Relaxed surfaces of SrKN4 (I41/amd)

Miller indices refer to the conventional cell with roughly a = 5.6 Å, c = 12.8 Å. A slab's termination, or an adsorbate's site, needn't be the most stable one. Unless it was free, the lattice is the bulk crystal's, which may come from another functional.

A (100) slab (8 K, 32 N and 8 Sr atoms), relaxed in r2SCAN+rVV10:
48
Lattice="5.4896 0 0 0 12.8295 0 0 0 23.7944" pbc="T T F"
N 0 3.71 7.603
K 0 6.41 7.573
K 2.745 9.623 7.573
N 2.745 12.323 7.603
N 2.745 0.694 7.731
N 0 2.51 7.731
N 2.745 6.898 7.824
N 0 9.136 7.823
N 2.745 5.709 7.888
N 0 10.324 7.888
Sr 0 0.009 8.013
Sr 2.745 3.194 8.013
N 0 5.891 10.42
N 0 7.091 10.432
N 2.745 8.944 10.432
N 2.745 10.144 10.419
K 0 3.213 10.542
Sr 2.745 6.402 10.547
Sr 0 9.634 10.547
K 2.745 12.823 10.541
N 0 0.539 10.577
N 2.745 2.666 10.577
N 2.745 3.892 10.566
N 0 12.143 10.567
Sr 2.745 3.219 13.248
N 2.745 5.728 13.228
N 2.745 6.954 13.217
N 0 9.081 13.217
N 0 10.307 13.228
Sr 0 12.817 13.247
K 0 6.408 13.253
K 2.745 9.627 13.253
N 2.745 0.677 13.362
N 0 2.529 13.363
N 0 3.73 13.375
N 2.745 12.306 13.375
Sr 2.745 6.424 15.781
Sr 0 9.609 15.781
N 2.745 3.909 15.907
N 0 12.124 15.906
N 0 0.483 15.971
N 2.745 2.721 15.971
N 0 7.108 16.063
N 2.745 8.925 16.063
K 0 3.209 16.222
N 0 5.908 16.192
N 2.745 10.125 16.191
K 2.745 12.824 16.222

A (101) slab (6 K, 24 N and 6 Sr atoms), relaxed in r2SCAN+rVV10:
36
Lattice="5.4896 0 0 -2.7448 6.9773 0 0 0 29.8497" pbc="T T F"
K 0 2.008 7.793
N 2.745 1.357 7.929
N 2.745 2.45 8.395
N 0 4.41 8.884
Sr 2.745 4.745 9.434
N 0 5.442 9.485
N 0 0.197 10.079
N 0 1.318 10.548
Sr 2.745 0.779 10.577
N 2.745 3.075 11.538
K 0 3.708 11.769
N 2.745 4.209 12.001
N 0 6.179 12.853
K 2.745 6.707 12.967
N 2.745 0.312 13.333
N 0 2.168 14.105
Sr 2.745 2.657 14.294
N 0 3.27 14.588
N 2.745 4.995 15.26
Sr 0 5.609 15.555
N 2.745 6.097 15.744
N 2.745 0.976 16.516
K 0 1.558 16.883
N 2.745 2.086 16.996
N 0 4.056 17.848
K 2.745 4.557 18.08
N 0 5.19 18.311
Sr 2.745 0.509 19.271
N 2.745 6.947 19.301
N 0 1.091 19.77
N 2.745 2.824 20.363
Sr 0 3.521 20.414
N 2.745 3.856 20.965
N 0 5.815 21.453
N 0 6.91 21.917
K 2.745 6.258 22.056

A (210) slab (18 K, 72 N and 18 Sr atoms), relaxed in r2SCAN+rVV10:
108
Lattice="12.2752 0 0 0 12.8295 0 0 0 26.6076" pbc="T T F"
N 11.886 9.249 7.546
K 12.099 6.476 7.576
N 0.046 3.731 7.654
N 11.933 10.416 7.701
N 12.269 2.557 7.753
Sr 11.96 0.076 8.123
N 3.383 2.757 8.683
K 3.643 0.013 8.791
N 3.359 3.925 8.777
N 3.844 10.068 8.759
K 9.74 3.251 8.929
N 3.754 8.904 8.856
N 9.599 0.568 9.012
N 9.667 12.169 9.113
N 9.926 5.968 9.157
Sr 3.41 6.414 9.222
N 9.935 7.158 9.236
Sr 9.866 9.685 9.373
K 1.211 9.656 10.041
N 1.213 0.731 10.141
N 1.022 5.762 10.123
N 1.046 6.995 10.087
N 1.25 12.319 10.098
Sr 1.093 3.233 10.196
K 7.394 6.418 10.229
N 7.342 9.1 10.202
N 7.357 10.302 10.295
N 7.525 3.711 10.532
N 7.528 2.531 10.57
Sr 7.502 12.819 10.585
N 4.878 0.526 11.222
K 4.856 3.191 11.205
N 4.848 5.856 11.254
N 4.849 7.097 11.269
Sr 4.896 9.613 11.306
N 4.872 12.128 11.26
K 11.1 0.016 11.542
N 10.973 2.687 11.486
N 10.978 3.892 11.517
Sr 11.114 6.437 11.618
N 11.169 8.955 11.627
N 11.175 10.171 11.625
Sr 2.444 0.009 12.514
N 2.417 2.539 12.546
N 2.41 3.748 12.563
K 2.415 6.423 12.62
N 2.377 9.104 12.586
N 2.383 10.299 12.563
N 8.623 6.944 12.796
K 8.665 9.62 12.813
N 8.683 0.678 12.908
N 8.639 5.747 12.852
N 8.683 12.289 12.885
Sr 8.699 3.202 12.96
Sr 6.031 6.417 13.644
N 6.047 8.942 13.696
N 6.047 10.16 13.719
K 6.065 0 13.791
N 6.108 2.676 13.808
N 6.091 3.873 13.751
N 0.079 0.515 14.019
K 0.041 3.196 13.984
N 0.045 5.871 14.041
N 0.073 12.149 14.041
N 0.038 7.08 14.058
Sr 0.011 9.61 14.09
N 3.562 0.664 14.977
Sr 3.617 3.182 14.986
N 3.555 12.277 14.979
N 3.753 5.727 15.087
N 3.757 6.932 15.119
K 3.631 9.603 15.062
Sr 9.834 0.006 15.297
N 9.882 2.522 15.334
N 9.882 3.764 15.349
N 9.859 10.321 15.344
K 9.874 6.428 15.399
N 9.852 9.094 15.381
N 7.202 7.088 16.033
Sr 7.228 9.629 16.019
N 7.206 5.909 16.071
N 7.373 12.146 16.309
N 7.389 0.519 16.402
K 7.337 3.202 16.374
Sr 1.363 6.386 16.408
N 1.409 2.624 16.517
N 1.433 3.857 16.481
N 1.242 8.889 16.463
N 1.206 10.13 16.506
K 1.245 12.793 16.563
Sr 4.865 12.763 17.231
N 4.796 2.46 17.368
Sr 11.32 3.205 17.382
N 4.805 3.65 17.447
N 5.064 10.279 17.491
N 5.132 9.051 17.592
N 10.977 0.716 17.748
K 4.991 6.368 17.675
N 11.372 5.695 17.827
K 11.087 9.606 17.813
N 10.886 12.381 17.845
N 11.347 6.862 17.921
Sr 2.771 9.542 18.481
N 2.462 7.062 18.851
N 2.798 12.032 18.903
K 2.632 3.142 19.027
N 2.41 5.887 18.951
N 2.844 0.369 19.058

A (110) slab (6 K, 24 N and 6 Sr atoms), relaxed in r2SCAN+rVV10:
36
Lattice="7.4978 0 0 -3.4785 6.6421 0 0 0 25.2644" pbc="T T F"
K 3.749 0 7.702
N 1.511 1.612 7.659
N 2.508 5.03 7.659
N 0.505 2.205 7.755
N 3.515 4.437 7.755
Sr -1.739 3.321 8.198
K 0 0 9.573
N 5.179 1.317 9.685
N 4.124 1.972 9.732
N -0.105 4.67 9.732
N -1.16 5.325 9.685
Sr 2.01 3.321 9.794
Sr 3.749 0 11.602
N 1.548 1.267 11.652
N 0.519 1.886 11.661
K -1.739 3.321 11.658
N 3.5 4.756 11.661
N 2.472 5.375 11.652
N 5.296 1.267 13.609
N 4.268 1.886 13.6
K 2.01 3.321 13.603
N -0.248 4.756 13.6
N -1.277 5.375 13.609
Sr 0 0 13.659
N 0.375 1.972 15.529
Sr -1.739 3.321 15.467
N 3.644 4.67 15.529
N 1.43 1.317 15.576
N 2.589 5.326 15.576
K 3.749 0 15.689
Sr 2.01 3.321 17.063
N 4.254 2.205 17.506
N -0.234 4.437 17.506
K 0 0 17.559
N 5.26 1.612 17.602
N -1.241 5.03 17.602
